Relaxed crystal structures

Hg4CdSe5 (I-4m2), relaxed in PBEsol:
{"group": "I-4m2", "cell": {"a": 4.33, "c": 30.609}, "sites": [["Hg", "4e", 0, 0, 0.1998], ["Hg", "4e", 0, 0, 0.4006], ["Cd", "2a", 0, 0, 0], ["Se", "2c", 0, 0.5, 0.25], ["Se", "4f", 0, 0.5, 0.0492], ["Se", "4f", 0, 0.5, 0.6496]]}
